Relaxed structures from a DFT study of the aqueous equilibrium [Zr(C3H2O4)(OH)2(H2O)4] + C3H4O4 ⇌ [Zr(C3H2O4)2(H2O)4] + 2 H2O; ligand, in any protonation state: malonate

They can include metastable forms and fragments. Learned potentials proposed many of the starting structures.

A dissolved species (6 C, 12 H, 12 O and 1 Zr atoms, singlet), relaxed in B3LYP-D4 in a continuum of water:
31
pbc="F F F"
Zr -0.181 -0.653 0.131
O -2.09 0.234 0.468
C -2.543 1.416 0.75
O -3.75 1.654 0.843
C -1.525 2.529 0.935
C -0.255 2.148 1.678
O 0.284 1.005 1.398
O 0.244 2.93 2.494
H -1.209 2.829 -0.08
H -1.997 3.395 1.412
O -0.027 0.793 -1.39
C 0.889 1.557 -1.9
O 0.628 2.65 -2.406
C 2.313 1.026 -1.92
C 2.781 0.241 -0.705
O 1.922 -0.537 -0.126
O 3.955 0.321 -0.336
H 3.013 1.843 -2.128
H 2.362 0.323 -2.772
O -1.728 -2.324 0.747
O -1.307 -1.41 -1.738
O 0.418 -1.437 2.214
O 0.683 -2.762 -0.341
H -2.576 -1.891 0.946
H -1.521 -2.878 1.517
H -1.411 -2.364 -1.883
H -1.011 -1.024 -2.579
H 0.983 -0.822 2.71
H 0.823 -2.318 2.29
H 1.617 -2.889 -0.11
H 0.217 -3.584 -0.119

A dissolved species (6 C, 10 H, 11 O and 1 Zr atoms, singlet), relaxed in B3LYP-D4 in a continuum of water:
28
pbc="F F F"
Zr -0.05 -0.288 -0.067
O -1.101 1.07 1.162
C -2.247 1.686 1.137
O -2.559 2.525 1.982
C -3.224 1.303 0.036
C -2.616 1.085 -1.339
O -1.524 0.377 -1.392
O -3.159 1.531 -2.348
H -4.032 2.04 -0.021
H -3.664 0.335 0.338
O 1.762 -1.361 -0.325
C 3.014 -1.073 -0.507
O 3.876 -1.94 -0.662
C 3.413 0.397 -0.478
C 2.431 1.403 -1.054
O 1.163 1.212 -0.804
O 2.829 2.373 -1.695
H 3.523 0.658 0.591
H 4.393 0.524 -0.951
O -1.201 -1.796 1.162
O -0.456 -1.979 -1.515
O 1.058 -0.085 1.917
H -1.294 -1.684 2.123
H -1.152 -2.75 0.986
H -1.369 -2.185 -1.779
H 0.019 -2.821 -1.411
H 0.549 0.252 2.673
H 1.62 -0.809 2.239

A dissolved species (6 C, 14 H, 13 O and 1 Zr atoms, singlet), relaxed in B3LYP-D4 in a continuum of water:
34
pbc="F F F"
Zr 0.25 -0.523 0.227
O 2.327 -0.775 -0.231
C 3.027 -1.229 -1.222
O 4.258 -1.296 -1.186
C 2.277 -1.65 -2.478
C 0.978 -2.396 -2.238
O 0.17 -1.895 -1.349
O 0.697 -3.406 -2.883
H 2.935 -2.235 -3.13
H 2.011 -0.716 -3.006
O -1.454 2.721 -0.682
C -1.721 3.231 0.466
O -1.292 4.335 0.85
C -2.644 2.427 1.389
C -2.243 0.974 1.545
O -0.976 0.717 1.46
O -3.088 0.089 1.752
H -2.653 2.88 2.393
H -3.671 2.469 0.997
O -1.476 0.16 -1.109
O 0.946 -2.234 1.546
O -1.51 -1.869 0.849
O 0.846 1.385 -0.797
O 1.525 0.473 1.889
H -1.381 -0.078 -2.045
H -1.638 1.156 -1.056
H 1.815 -2.178 1.978
H 0.317 -2.593 2.194
H -2.255 -1.321 1.221
H -1.878 -2.422 0.141
H 0.14 2.088 -0.791
H 1.685 1.795 -0.534
H 2.464 0.568 1.657
H 1.211 1.345 2.18

A dissolved species (6 C, 12 H, 12 O and 1 Zr atoms, singlet), relaxed in B3LYP-D4 in a continuum of water:
31
pbc="F F F"
Zr -0.649 -0.001 -0.426
O 3.498 1.032 1.011
C 3.027 2.134 1.617
O 3.376 3.252 1.292
C 2.053 1.831 2.725
C 0.689 1.357 2.233
O 0.537 1.236 0.97
O -0.198 1.11 3.074
H 2.461 1.035 3.368
H 1.913 2.729 3.341
O -2.631 -0.534 -0.966
C -3.222 -1.191 -1.916
O -4.444 -1.355 -1.944
C -2.351 -1.735 -3.038
C -1.022 -2.326 -2.597
O -0.329 -1.646 -1.737
O -0.621 -3.391 -3.075
H -2.913 -2.461 -3.634
H -2.109 -0.872 -3.686
O 1.596 -0.198 -0.885
O -2.005 0.569 1.269
O -0.199 -1.677 1.089
O -0.705 1.539 -1.636
H 4.146 1.289 0.326
H 2.218 0.111 -0.197
H 1.909 -1.055 -1.215
H -1.508 0.736 2.124
H -2.795 0.034 1.443
H 0.483 -2.337 0.882
H -0.111 -1.472 2.034
H -0.093 2.259 -1.846

A dissolved species with 12 outer waters (6 C, 36 H, 24 O and 1 Zr atoms, singlet), relaxed in B3LYP-D4 in a continuum of water:
67
pbc="F F F"
Zr 0.26 0.482 -1.06
O -1.768 1.098 -1.232
C -2.441 2.196 -1.171
O -3.678 2.216 -1.267
C -1.671 3.491 -1
C -0.544 3.419 0.016
O 0.194 2.37 0.023
O -0.356 4.37 0.796
H -1.202 3.708 -1.976
H -2.355 4.311 -0.759
O 0.715 1.829 -2.642
C 1.5 2.838 -2.842
O 1.25 3.71 -3.68
C 2.799 2.936 -2.052
C 2.917 2.149 -0.765
O 2.349 0.99 -0.72
O 3.589 2.592 0.178
H 3.037 3.993 -1.875
H 3.587 2.543 -2.721
O -1.119 -1.339 -0.429
O -0.504 -0.457 -3.049
O 0.537 0.031 1.114
O 1.476 -1.354 -1.416
H -1.833 -1.101 0.241
H -0.643 -2.094 -0.048
H -1.335 -0.993 -3.019
H 0.139 -0.969 -3.563
H 1.269 0.537 1.575
H 0.573 -0.916 1.45
H 2.237 -1.531 -0.798
H 1.065 -2.218 -1.678
O 0.577 -2.391 2.127
H 0.817 -3.141 1.526
H -0.341 -2.569 2.448
O 0.327 -3.703 -2.057
H 0.654 -4.172 -2.841
H -0.63 -3.605 -2.192
O -1.545 1.137 2.654
H -0.835 0.727 2.11
H -1.562 0.613 3.47
O 1.257 -4.449 0.474
H 0.935 -4.251 -0.433
H 2.222 -4.487 0.391
O -3.076 -0.77 1.226
H -2.813 0.068 1.66
H -3.765 -0.566 0.542
O -2.801 -1.842 -2.521
H -2.943 -2.74 -2.859
H -2.288 -1.943 -1.689
O 0.433 3.18 3.214
H 0.288 3.705 2.394
H -0.295 2.525 3.177
O 2.405 1.408 2.437
H 1.786 2.102 2.776
H 2.916 1.833 1.711
O 3.603 -1.316 0.211
H 3.442 -1.416 1.178
H 3.431 -0.367 0.044
O -2.03 -2.695 2.928
H -2.522 -2.103 2.316
H -2.415 -3.574 2.797
O -4.705 -0.328 -0.926
H -4.2 -0.887 -1.552
H -4.39 0.588 -1.119
O 3.028 -1.318 2.959
H 2.846 -0.355 2.93
H 2.145 -1.732 2.855

A dissolved species with 12 outer waters (6 C, 36 H, 24 O and 1 Zr atoms, singlet), relaxed in B3LYP-D4 in a continuum of water:
67
pbc="F F F"
Zr -0.565 1.481 -0.188
O -2.547 2.052 0.324
C -3.098 2.888 1.136
O -4.149 2.618 1.739
C -2.4 4.216 1.322
C -0.935 4.078 1.734
O -0.273 3.074 1.277
O -0.431 4.934 2.473
H -2.395 4.727 0.343
H -2.934 4.845 2.042
O -0.579 3.218 -1.455
C 0.158 4.271 -1.587
O -0.273 5.319 -2.082
C 1.625 4.226 -1.166
C 2.094 3.101 -0.268
O 1.504 1.962 -0.379
O 3.053 3.272 0.502
H 1.904 5.196 -0.733
H 2.203 4.128 -2.104
O -1.774 -0.433 0.213
O -1.606 0.952 -2.117
O 0.202 0.551 1.749
O 0.611 -0.286 -1.091
H -2.561 -0.336 0.807
H -1.261 -1.22 0.52
H -1.762 0.007 -2.421
H -1.382 1.491 -2.891
H 1.143 0.789 1.978
H 0.158 -0.42 1.789
H 1.318 -0.656 -0.475
H 0.09 -1.05 -1.38
O -0.108 -2.423 1.047
H -0.308 -2.767 1.957
H 0.855 -2.25 0.986
O 3.537 -4.558 -1.903
H 3.256 -5.06 -1.123
H 2.698 -4.266 -2.335
O 2.818 1.008 2.106
H 3.018 1.826 1.585
H 3.233 1.124 2.974
O -2.058 -1.51 -2.954
H -1.683 -2.211 -2.368
H -3.015 -1.665 -2.954
O 2.448 -0.939 -3.257
H 1.873 -0.448 -2.642
H 2.018 -1.823 -3.307
O -2.254 -0.82 4.043
H -2.884 -0.576 3.324
H -2.788 -0.837 4.851
O -3.882 -0.143 1.918
H -4.131 0.812 1.847
H -4.693 -0.647 1.756
O -0.838 -3.102 3.55
H -1.403 -2.314 3.759
H -1.433 -3.865 3.605
O 2.423 -1.318 0.53
H 2.727 -0.58 1.099
H 3.177 -1.552 -0.073
O 4.279 -1.929 -1.349
H 3.751 -1.507 -2.067
H 4.119 -2.892 -1.487
O -0.828 -3.428 -1.392
H -0.597 -3.167 -0.465
H -1.28 -4.282 -1.325
O 1.303 -3.488 -3.118
H 0.529 -3.483 -2.5
H 0.985 -3.917 -3.927

A dissolved species with 12 outer waters (6 C, 34 H, 23 O and 1 Zr atoms, singlet), relaxed in B3LYP-D4 in a continuum of water:
64
pbc="F F F"
Zr 0.542 0.902 -0.283
O -0.234 2.599 0.741
C -1.403 3.162 0.801
O -1.9 3.517 1.874
C -2.116 3.36 -0.519
C -2.231 2.083 -1.338
O -1.482 1.083 -1
O -3.026 2.021 -2.283
H -1.521 4.069 -1.121
H -3.113 3.793 -0.374
O 2.492 0.002 -0.416
C 3.694 0.408 -0.631
O 4.676 -0.345 -0.534
C 3.922 1.872 -0.975
C 2.805 2.58 -1.723
O 1.599 2.394 -1.271
O 3.049 3.324 -2.671
H 4.027 2.395 -0.007
H 4.869 1.98 -1.515
O -0.127 -1.107 0.318
O 0.53 -0.056 -2.287
O 1.221 0.749 1.829
H -0.73 -1.149 1.125
H -0.316 -1.89 -0.273
H -0.336 -0.2 -2.77
H 1.076 -0.883 -2.38
H 0.535 1.007 2.502
H 1.59 -0.136 2.092
O -1.658 -1.117 2.458
H -1.484 -0.228 2.842
H -1.175 -1.747 3.048
O -1.77 -0.384 -3.609
H -2.239 0.42 -3.312
H -2.238 -1.115 -3.146
O -3.333 -0.837 0.147
H -2.705 -0.183 -0.218
H -2.92 -1.099 0.993
O 4.342 -2.476 1.154
H 4.303 -3.299 0.643
H 4.463 -1.759 0.482
O -0.008 -2.711 3.972
H 0.783 -2.526 3.414
H -0.144 -3.668 3.911
O -2.953 -2.382 -2.049
H -3.196 -1.929 -1.199
H -3.675 -2.996 -2.252
O 1.897 3.935 2.072
H 2.48 3.229 2.389
H 1.157 3.456 1.648
O 1.911 -1.843 2.191
H 2.81 -2.111 1.866
H 1.331 -1.918 1.409
O 1.935 -2.343 -2.163
H 2.365 -1.992 -1.364
H 1.139 -2.814 -1.833
O -0.84 1.395 3.446
H -1.215 2.223 3.071
H -0.754 1.542 4.4
O -0.532 -3.24 -1.207
H -0.633 -4.044 -0.675
H -1.425 -3.058 -1.598
O -5.094 0.094 -2.677
H -4.384 0.748 -2.521
H -4.632 -0.758 -2.642

A dissolved species with 12 outer waters (6 C, 34 H, 23 O and 1 Zr atoms, singlet), relaxed in B3LYP-D4 in a continuum of water:
64
pbc="F F F"
Zr -0.567 0.617 -0.226
O -1.816 1.814 0.983
C -2.503 2.897 0.876
O -2.907 3.512 1.872
C -2.769 3.42 -0.524
C -2.84 2.371 -1.62
O -1.978 1.409 -1.609
O -3.695 2.476 -2.512
H -1.912 4.073 -0.774
H -3.671 4.043 -0.533
O 1.419 -0.148 -0.476
C 2.611 0.312 -0.404
O 3.608 -0.436 -0.43
C 2.822 1.806 -0.239
C 1.751 2.739 -0.775
O 0.516 2.373 -0.683
O 2.081 3.835 -1.248
H 2.861 1.979 0.853
H 3.801 2.09 -0.641
O -1.699 -0.975 0.779
O -0.678 -0.877 -1.819
O 0.397 0.708 1.819
H -1.949 -0.848 1.752
H -1.3 -1.886 0.707
H -1.57 -1.206 -2.158
H -0.042 -1.644 -1.8
H -0.156 1.103 2.532
H 0.724 -0.185 2.136
O -4.014 0.322 -4.163
H -3.498 0.471 -4.97
H -3.856 1.126 -3.604
O 6.198 0.465 -0.048
H 6.653 -0.301 0.334
H 5.271 0.159 -0.184
O -0.412 -2.091 4.71
H -0.573 -3.036 4.851
H 0.263 -2.048 3.991
O 1.612 -4.617 -3.625
H 1.619 -5.548 -3.35
H 0.943 -4.574 -4.326
O 1.073 -2.89 -1.596
H 1.898 -2.425 -1.383
H 1.279 -3.524 -2.329
O -0.012 5.478 -2.053
H 0.422 6.23 -2.483
H 0.729 4.892 -1.769
O 1.155 -1.762 2.496
H 0.642 -2.333 1.879
H 2.102 -1.951 2.278
O 3.715 -2.26 1.657
H 3.787 -3.174 1.344
H 3.701 -1.711 0.84
O -1.312 1.897 3.743
H -1.159 2.283 4.618
H -1.869 2.535 3.248
O -0.335 -3.257 0.686
H 0.177 -3.288 -0.159
H -0.681 -4.149 0.844
O -2.333 -0.67 3.31
H -1.716 -1.236 3.833
H -2.061 0.248 3.535
O -2.975 -1.738 -2.732
H -3.594 -1.899 -2.004
H -3.381 -0.998 -3.26
